Relaxed point defects in BiCuI4 (P4122)

Each is one defect in a periodic cell, named by the atoms that it adds and removes. Nearby atoms may have rearranged, and its site needn't be the most stable one. Unless it was free, the lattice is the bulk crystal's, which may come from another functional.

One interstitial H atom (Bi8Cu8HI32, charge +1), loosely relaxed in r2SCAN+rVV10:
49
Lattice="-8.5939 -8.5939 0 8.5939 -8.5939 0 0 -8.5939 12.0534" pbc="T T T"
I 2.275 -8.484 0.046
I -6.28 -8.433 0.127
Cu 2.099 -10.664 1.428
Cu -6.44 -10.659 1.462
I -0.05 -2.21 2.838
I -0.063 -10.836 2.883
Bi -2.259 -8.775 2.918
I -4.367 -10.838 2.997
I 4.15 -10.8 3.003
Bi 6.108 -8.563 2.978
I 4.178 -6.329 2.993
I -0.095 -14.915 3.057
I 4.198 -14.886 3.131
I -0.074 -6.378 3.083
H 5.225 -14.061 4.295
Cu 2.094 -6.475 4.513
Cu 1.957 -15.035 4.582
Bi 0.047 -19.598 5.91
I 2.178 -17.292 5.878
I 2.222 -8.654 5.938
I -6.339 -12.957 5.994
I -2.241 -13.015 6.016
I 6.283 -13.046 6.001
I -2.232 -17.272 6.078
I 2.233 -12.981 6.082
Bi -0.037 -11.067 6.115
I -2.276 -8.727 6.05
Cu 6.475 -15.184 7.511
Cu -2.083 -15.116 7.536
I -8.53 -14.959 8.884
I 0.091 -14.962 8.931
I 0.073 -19.441 9.043
Bi -6.083 -17.158 9.025
Bi 2.468 -17.226 9.041
I 4.396 -14.973 9.001
I -4.171 -14.927 9.03
I -4.183 -10.855 8.999
I 4.414 -10.834 8.987
I 0.069 -10.819 9.152
Cu -2.081 -19.295 10.474
Cu -2.125 -10.672 10.532
I -2.199 -17.121 11.915
I 6.368 -17.081 11.933
Bi -0.012 -23.286 11.974
I -2.262 -21.373 12.005
I 2.259 -21.369 12.016
Bi 0.025 -14.651 12.008
I -2.258 -12.779 12.041
I 2.284 -12.752 11.998

One interstitial H atom (Bi8Cu8HI32, charge -1), loosely relaxed in r2SCAN+rVV10:
49
Lattice="-8.5939 -8.5939 0 8.5939 -8.5939 0 0 -8.5939 12.0534" pbc="T T T"
I 2.517 -8.406 0.043
I 2.212 -4.252 0
I -2.217 -4.249 0.025
I 2.337 -12.897 0.065
I -6.433 -8.556 0.091
H -0.089 -9.822 0.225
Cu 1.189 -10.71 0.271
Cu -6.51 -10.741 1.502
I -0.072 -2.264 2.907
I -4.41 -10.897 3.003
I 0.007 -10.816 2.983
I 4.204 -10.815 2.994
Bi -2.46 -8.666 2.984
I 4.22 -6.391 3.047
I -0.072 -14.962 3.094
I 4.22 -14.987 3.064
Bi 6.128 -8.702 3.063
I -0.079 -6.423 3.094
Cu 2.089 -15.095 4.503
Cu 2.1 -6.521 4.495
I 2.226 -17.296 5.908
I 2.224 -8.707 5.919
I -6.34 -13.039 6.035
I -2.252 -13.048 6.002
I 2.258 -13.025 6.037
I 6.353 -13.027 6.031
Bi -0.006 -11.111 5.983
Bi 0.008 -19.696 6.08
I -2.227 -8.709 6.103
I -2.231 -17.315 6.15
Cu -2.109 -15.115 7.549
Cu 6.515 -15.13 7.535
I -8.521 -14.963 8.95
I 0.079 -15.004 8.939
Bi -6.134 -17.292 9.003
Bi 2.483 -17.237 9.026
I -4.231 -14.962 8.984
I 4.394 -14.973 8.983
I -4.157 -10.875 9.037
I -4.206 -19.407 9.059
I 0.022 -19.389 9.139
I 0.08 -10.846 9.184
Cu -2.081 -10.743 10.578
Cu -1.208 -19.267 11.59
Bi -0.014 -23.376 12.049
I -2.333 -21.479 11.962
I 6.401 -17.149 11.98
I -2.55 -16.972 11.954
Bi -0.007 -14.83 12.041

One interstitial H atom (Bi8Cu8HI32, atomic moments summing to 0.8 μB), relaxed in r2SCAN+rVV10:
49
Lattice="-8.5939 -8.5939 0 8.5939 -8.5939 0 0 -8.5939 12.0534" pbc="T T T"
Bi -0.002 -14.833 0.006
I -2.205 -4.198 0.007
I 2.319 -12.901 0.064
H -0.174 -9.959 0.105
I -6.418 -8.573 0.093
I 2.4 -8.489 0.082
Cu 1.117 -10.728 0.491
Cu -6.483 -10.747 1.528
I -0.061 -2.273 2.919
I 4.201 -14.965 3.048
I -4.403 -10.884 3.039
I -0.033 -10.805 2.955
I 4.186 -10.817 2.994
Bi -2.477 -8.63 3.049
I 4.206 -6.382 3.03
I -0.075 -14.976 3.102
Bi 6.087 -8.686 3.071
I -0.082 -6.406 3.099
Cu 2.085 -15.088 4.512
Cu 2.098 -6.533 4.496
I 2.223 -17.288 5.923
I 2.237 -8.718 5.921
Bi 0.003 -19.719 5.998
I -2.241 -13.056 6.002
I -6.343 -13.046 6.03
I 6.342 -13.029 6.021
Bi 0.004 -11.128 6.039
I -2.239 -17.329 6.148
I 2.269 -13.019 6.051
I -2.227 -8.7 6.128
Cu -2.094 -15.134 7.536
Cu 6.517 -15.107 7.554
I 0.082 -15.011 8.947
Bi -6.075 -17.281 8.992
Bi 2.499 -17.203 9.003
I -8.503 -14.997 8.955
I -4.21 -14.96 8.987
I 4.413 -14.954 9.031
I -4.169 -10.866 9.017
I -4.13 -19.395 9.116
I 0.109 -19.436 9.115
I 0.096 -10.868 9.14
Cu -2.081 -10.701 10.515
Cu -1.324 -19.198 11.314
I -2.281 -21.449 12.043
I 6.378 -17.137 11.967
I -2.483 -16.971 11.965
I 2.255 -12.831 12.045
Bi 0.006 -14.748 12.05
